Relaxed structures: Im-3m Fe(110) on P4/mmm PdHg(111)

10 cells of Fe(110) on 3 of PdHg(111), with [1-11] along [01-1]; the film is strained by −1.0% and −1.9% in the plane and +1.6% along its normal. The learned potential PET-MAD placed the film on the substrate, for up to three pairs of terminations. DFT then relaxed up to 6 Å on each side of the interface, with the rest of the substrate held and the rest of the film rigid, and the same atoms of each slab alone.

The interface (Fe60Hg21Pd21), relaxed in r2SCAN+rVV10:
102
Lattice="-2.1425 4.3543 0 -10.7123 -4.3543 0 0 0 38.4" pbc="T T F"
Hg -10.709 -3.681 7.055
Hg -8.567 0.673 7.055
Hg -4.282 0.673 7.055
Pd -8.568 -2.253 8.17
Pd -6.426 2.102 8.17
Pd -2.141 2.102 8.17
Hg -10.71 -0.628 8.913
Hg -6.425 -0.628 8.913
Hg -2.14 -0.628 8.913
Pd -10.71 -3.385 9.938
Pd -8.567 0.97 9.938
Pd -4.282 0.97 9.938
Hg -8.569 -1.729 10.883
Hg -4.284 -1.729 10.883
Hg -2.142 2.625 10.883
Pd -10.71 -0.111 11.785
Pd -6.426 -0.11 11.785
Pd -2.141 -0.111 11.785
Hg -10.712 -2.842 12.707
Hg -8.57 1.512 12.707
Hg -4.285 1.512 12.707
Pd -8.57 -1.192 13.64
Pd -4.285 -1.192 13.64
Pd -2.143 3.163 13.64
Hg -10.734 0.473 14.624
Hg -6.418 0.452 14.552
Hg -2.112 0.457 14.591
Pd -6.436 -2.257 15.531
Pd -4.24 2.063 15.515
Pd -10.743 -2.238 15.579
Hg -4.219 -0.72 16.35
Hg -8.577 -0.612 16.369
Hg -2.173 3.734 16.442
Pd -6.297 0.945 17.257
Pd -2.234 1.06 17.393
Pd -8.635 -3.19 17.453
Hg -6.244 -2.08 18.415
Hg -10.763 -1.454 18.482
Hg -4.294 2.593 18.577
Pd -8.166 -0.352 19.017
Pd -4.376 -0.137 18.974
Pd -0.17 0.212 19.047
Fe -8.019 -2.591 20.84
Fe -10.762 -2.327 21.036
Fe -3.546 -1.315 21.042
Fe -6.287 -0.844 20.957
Fe -1.869 0.409 20.972
Fe -7.402 1.312 20.962
Fe -2.851 2.625 20.978
Fe -11.735 -0.114 21.088
Fe -4.583 0.94 21.12
Fe -9.181 -0.451 21.166
Fe -0.406 0.178 23.047
Fe -8.776 1.499 23.035
Fe -9.38 -2.444 23.062
Fe -4.93 -1.091 23.054
Fe -7.681 -0.68 23.056
Fe -10.478 -0.274 23.141
Fe -3.187 0.626 23.079
Fe -6.014 1.086 23.074
Fe -1.482 2.349 23.064
Fe -4.266 2.807 23.074
Fe -8.007 -2.655 25.105
Fe -10.8 -2.22 25.109
Fe -3.524 -1.334 25.107
Fe -6.304 -0.899 25.102
Fe -9.072 -0.479 25.118
Fe -11.877 -0.04 25.12
Fe -1.803 0.397 25.104
Fe -4.595 0.844 25.109
Fe -7.38 1.28 25.102
Fe -2.873 2.576 25.105
Fe -9.409 -2.433 27.152
Fe -4.909 -1.127 27.152
Fe -7.695 -0.691 27.152
Fe -10.48 -0.256 27.152
Fe -0.41 0.179 27.152
Fe -3.195 0.615 27.152
Fe -5.981 1.05 27.152
Fe -8.766 1.486 27.152
Fe -1.481 2.357 27.152
Fe -4.267 2.792 27.152
Fe -8.016 -2.651 29.203
Fe -10.801 -2.215 29.203
Fe -3.517 -1.345 29.203
Fe -6.302 -0.909 29.203
Fe -9.087 -0.474 29.203
Fe -11.872 -0.038 29.203
Fe -1.803 0.397 29.203
Fe -4.588 0.833 29.203
Fe -7.373 1.268 29.203
Fe -2.874 2.574 29.203
Fe -9.409 -2.433 31.254
Fe -4.909 -1.127 31.254
Fe -7.695 -0.691 31.254
Fe -10.48 -0.256 31.254
Fe -0.41 0.179 31.254
Fe -3.195 0.615 31.254
Fe -5.981 1.05 31.254
Fe -8.766 1.486 31.254
Fe -1.481 2.357 31.254
Fe -4.267 2.792 31.254

The strained slab of Im-3m Fe(110) alone (Fe60), relaxed in r2SCAN+rVV10:
60
Lattice="-2.1425 4.3543 0 -10.7123 -4.3543 0 0 0 24" pbc="T T F"
Fe -7.972 -2.735 6.893
Fe -10.758 -2.299 6.893
Fe -6.258 -0.993 6.893
Fe -9.044 -0.557 6.893
Fe -11.829 -0.122 6.893
Fe -1.759 0.313 6.893
Fe -4.544 0.749 6.893
Fe -7.33 1.184 6.893
Fe -2.83 2.491 6.893
Fe -5.616 2.926 6.893
Fe -9.365 -2.517 8.924
Fe -4.866 -1.21 8.924
Fe -7.651 -0.775 8.924
Fe -10.436 -0.34 8.924
Fe -0.367 0.096 8.924
Fe -3.152 0.531 8.924
Fe -5.937 0.967 8.924
Fe -8.722 1.402 8.924
Fe -1.438 2.273 8.924
Fe -4.223 2.708 8.924
Fe -7.972 -2.734 10.97
Fe -10.758 -2.299 10.97
Fe -6.258 -0.993 10.97
Fe -9.044 -0.557 10.97
Fe -11.829 -0.122 10.97
Fe -1.759 0.314 10.97
Fe -4.545 0.749 10.97
Fe -7.33 1.184 10.97
Fe -2.831 2.491 10.97
Fe -5.616 2.926 10.97
Fe -9.365 -2.517 13.025
Fe -4.866 -1.21 13.025
Fe -7.651 -0.775 13.025
Fe -10.436 -0.34 13.025
Fe -0.367 0.096 13.025
Fe -3.152 0.531 13.025
Fe -5.937 0.967 13.025
Fe -8.722 1.402 13.025
Fe -1.438 2.273 13.025
Fe -4.223 2.709 13.025
Fe -7.972 -2.734 15.076
Fe -10.758 -2.299 15.076
Fe -6.258 -0.993 15.076
Fe -9.044 -0.557 15.076
Fe -11.829 -0.122 15.076
Fe -1.759 0.314 15.076
Fe -4.545 0.749 15.076
Fe -7.33 1.184 15.076
Fe -2.831 2.491 15.076
Fe -5.616 2.926 15.076
Fe -9.365 -2.517 17.127
Fe -4.866 -1.21 17.127
Fe -7.651 -0.775 17.127
Fe -10.436 -0.34 17.127
Fe -0.367 0.096 17.127
Fe -3.152 0.531 17.127
Fe -5.937 0.967 17.127
Fe -8.722 1.402 17.127
Fe -1.438 2.273 17.127
Fe -4.223 2.709 17.127

The interface (Fe60Hg21Pd21), relaxed in r2SCAN+rVV10:
102
Lattice="-2.1425 4.3543 0 -10.7123 -4.3543 0 0 0 38.4" pbc="T T F"
Pd -10.711 -1.197 7.081
Pd -6.426 -1.197 7.081
Pd -4.284 3.157 7.081
Hg -10.712 -3.88 7.51
Hg -8.569 0.474 7.51
Hg -4.284 0.474 7.51
Pd -8.57 -2.322 8.636
Pd -6.428 2.033 8.636
Pd -2.143 2.033 8.636
Hg -10.713 -0.628 9.655
Hg -6.428 -0.628 9.655
Hg -2.143 -0.628 9.655
Pd -10.712 -3.38 10.536
Pd -8.569 0.975 10.536
Pd -4.285 0.975 10.536
Hg -8.57 -1.768 11.443
Hg -6.428 2.587 11.443
Hg -2.143 2.587 11.443
Pd -10.712 -0.138 12.389
Pd -6.427 -0.138 12.389
Pd -2.143 -0.138 12.389
Hg -10.712 -2.842 13.322
Hg -8.57 1.512 13.322
Hg -4.285 1.512 13.322
Pd -8.576 -1.207 14.193
Pd -4.263 -1.169 14.207
Pd -2.143 3.183 14.253
Hg -6.445 0.441 15.21
Hg -10.682 0.385 15.327
Hg -2.125 0.435 15.304
Pd -10.653 -2.342 16.02
Pd -6.346 -2.251 15.968
Pd -4.38 2.101 16.027
Hg -8.482 -0.928 17.037
Hg -4.409 -0.583 17.108
Hg -2.16 3.143 17.199
Hg -10.448 -3.118 18.64
Hg -6.634 -2.696 18.615
Pd -10.56 -0.478 18.724
Hg -4.801 2.245 18.733
Pd -2.475 0.756 18.795
Pd -6.556 0.027 18.88
Fe -1.857 3.493 20.794
Fe -8.698 -3.471 20.914
Fe -8.143 0.44 20.938
Fe -6.385 2.104 20.933
Fe -7.006 -1.686 21.022
Fe -9.791 -1.341 20.958
Fe -2.499 -0.525 20.992
Fe -5.205 -0.031 20.963
Fe -0.836 1.284 21.008
Fe -3.51 1.695 20.998
Fe -10.104 -3.27 22.987
Fe -5.599 -1.977 23.007
Fe -8.408 -1.528 23.015
Fe -11.195 -1.093 22.973
Fe -3.885 -0.244 23.02
Fe -6.684 0.2 22.984
Fe -9.475 0.648 22.992
Fe -2.167 1.486 23.021
Fe -4.955 1.934 23
Fe -3.218 3.67 22.987
Fe -8.716 -3.494 25.034
Fe -7.001 -1.753 25.034
Fe -9.791 -1.315 25.032
Fe -2.492 -0.458 25.039
Fe -5.282 -0.016 25.036
Fe -8.075 0.423 25.037
Fe -0.779 1.289 25.034
Fe -3.565 1.724 25.042
Fe -6.355 2.157 25.034
Fe -1.852 3.467 25.03
Fe -10.104 -3.28 27.078
Fe -5.605 -1.974 27.078
Fe -8.39 -1.538 27.078
Fe -11.175 -1.103 27.078
Fe -3.891 -0.232 27.078
Fe -6.676 0.204 27.078
Fe -9.462 0.639 27.078
Fe -2.177 1.51 27.078
Fe -4.962 1.945 27.078
Fe -3.249 3.687 27.078
Fe -8.712 -3.498 29.129
Fe -6.998 -1.756 29.129
Fe -9.783 -1.32 29.129
Fe -2.499 -0.45 29.129
Fe -5.284 -0.014 29.129
Fe -8.069 0.421 29.129
Fe -0.785 1.292 29.129
Fe -3.57 1.728 29.129
Fe -6.355 2.163 29.129
Fe -1.856 3.469 29.129
Fe -10.104 -3.28 31.18
Fe -5.605 -1.974 31.18
Fe -8.39 -1.538 31.18
Fe -11.175 -1.103 31.18
Fe -3.891 -0.232 31.18
Fe -6.676 0.204 31.18
Fe -9.462 0.639 31.18
Fe -2.177 1.51 31.18
Fe -4.962 1.945 31.18
Fe -3.249 3.687 31.18
